Relaxed point defects in Zn2SnGeP4 (I-4)

Each is one defect in a periodic cell, named by the atoms that it adds and removes. Nearby atoms may have rearranged, and its site needn't be the most stable one. Unless it was free, the lattice is the bulk crystal's, which may come from another functional.

One Zn vacancy (Ge8P32Sn8Zn15), relaxed in r2SCAN:
63
Lattice="-11.0961 0 0 0 -11.0961 0 16.6441 16.6441 11.0358" pbc="T T T"
Sn -2.712 -8.378 0.036
Zn -5.548 -5.548 0.003
Sn -8.384 -2.718 0.036
Zn -5.548 0 0.01
P -4.197 -6.865 1.434
P 1.333 -6.869 1.435
P -6.899 -4.231 1.434
P -1.333 -4.227 1.435
P -4.192 -1.3 1.445
P 1.238 -1.168 1.352
P -1.238 1.168 1.352
P -6.904 1.3 1.445
Ge 2.766 -5.552 2.749
Ge -2.766 -5.544 2.749
Zn 0.029 -2.715 2.712
Ge -2.74 0.037 2.736
Ge 2.74 -0.037 2.736
Zn -0.029 2.715 2.712
Zn -5.542 -2.771 2.752
Zn -5.554 2.771 2.752
P -4.073 -4.112 4.077
P 1.463 -4.099 4.063
P -1.471 -1.433 4.075
P 4.08 -1.441 4.078
P -4.08 1.441 4.078
P 1.471 1.433 4.075
P -1.463 4.099 4.063
P 4.073 4.112 4.077
Sn 0 0 5.518
Sn 5.548 0 5.521
Zn 2.768 2.77 5.525
Zn 8.318 2.78 5.517
Sn 0 5.548 5.521
Sn 5.548 5.548 5.523
Zn 2.778 8.316 5.517
Zn 8.328 8.326 5.525
P 4.106 1.468 6.964
P 9.661 1.475 6.965
P 1.449 4.086 6.978
P 6.98 4.076 6.967
P 4.116 7.02 6.967
P 9.647 7.01 6.978
P 1.435 9.621 6.965
P 6.99 9.628 6.964
Ge 5.511 2.808 8.306
Ge 11.093 2.781 8.293
Zn 2.833 5.52 8.33
Zn 8.263 5.576 8.33
Ge 5.585 8.288 8.306
Ge 11.099 8.315 8.293
Zn 2.776 11.09 8.29
Zn 8.32 11.102 8.29
P 9.775 4.215 9.607
P 12.417 6.881 9.607
P 4.248 9.74 9.597
P 9.779 9.744 9.608
P 12.414 12.448 9.608
P 6.848 12.452 9.597
P 4.38 4.311 9.69
P 6.716 6.785 9.69
Sn 8.266 8.26 11.006
Zn 5.548 11.096 11.031
Sn 13.926 13.932 11.006

One interstitial H atom (Ge4HP16Sn4Zn8), relaxed in r2SCAN with the lattice free:
33
Lattice="5.57 5.6249 -0.0087 5.5353 -5.5898 -0.0051 -16.6443 -0.0491 -11.0925" pbc="T T T"
P -9.519 -1.2 -9.897
P -12.433 1.239 -9.656
P -6.891 1.248 -9.713
P -9.737 4.209 -9.67
H -10.112 -2.151 -9.008
Zn -5.546 -2.856 -8.354
Ge -2.788 -0.042 -8.367
Ge -8.259 -0.005 -8.293
Zn -5.882 2.446 -8.016
P -4.081 -4.169 -7.007
P -7.003 -1.524 -7.017
P -1.515 -1.448 -6.97
P -4.068 1.388 -6.992
Sn -5.539 -0.087 -5.55
Sn 0.03 -0.017 -5.581
Zn -2.746 2.763 -5.574
Zn -2.794 -2.847 -5.52
P 1.445 -1.523 -4.152
P -1.424 -4.171 -4.123
P -4.123 -1.543 -4.073
P -1.416 1.44 -4.128
Ge 0.02 -2.839 -2.822
Zn -2.76 -0.038 -2.798
Zn 2.785 -0.04 -2.836
Ge 0.008 2.75 -2.787
P 4.236 -1.378 -1.489
P 1.304 1.27 -1.498
P 6.873 1.336 -1.49
P 4.305 4.248 -1.517
Sn 2.876 2.703 -0.159
Sn 2.758 -2.817 -0.051
Zn 5.49 0.023 -0.084
Zn 0.027 -0.058 -0.022
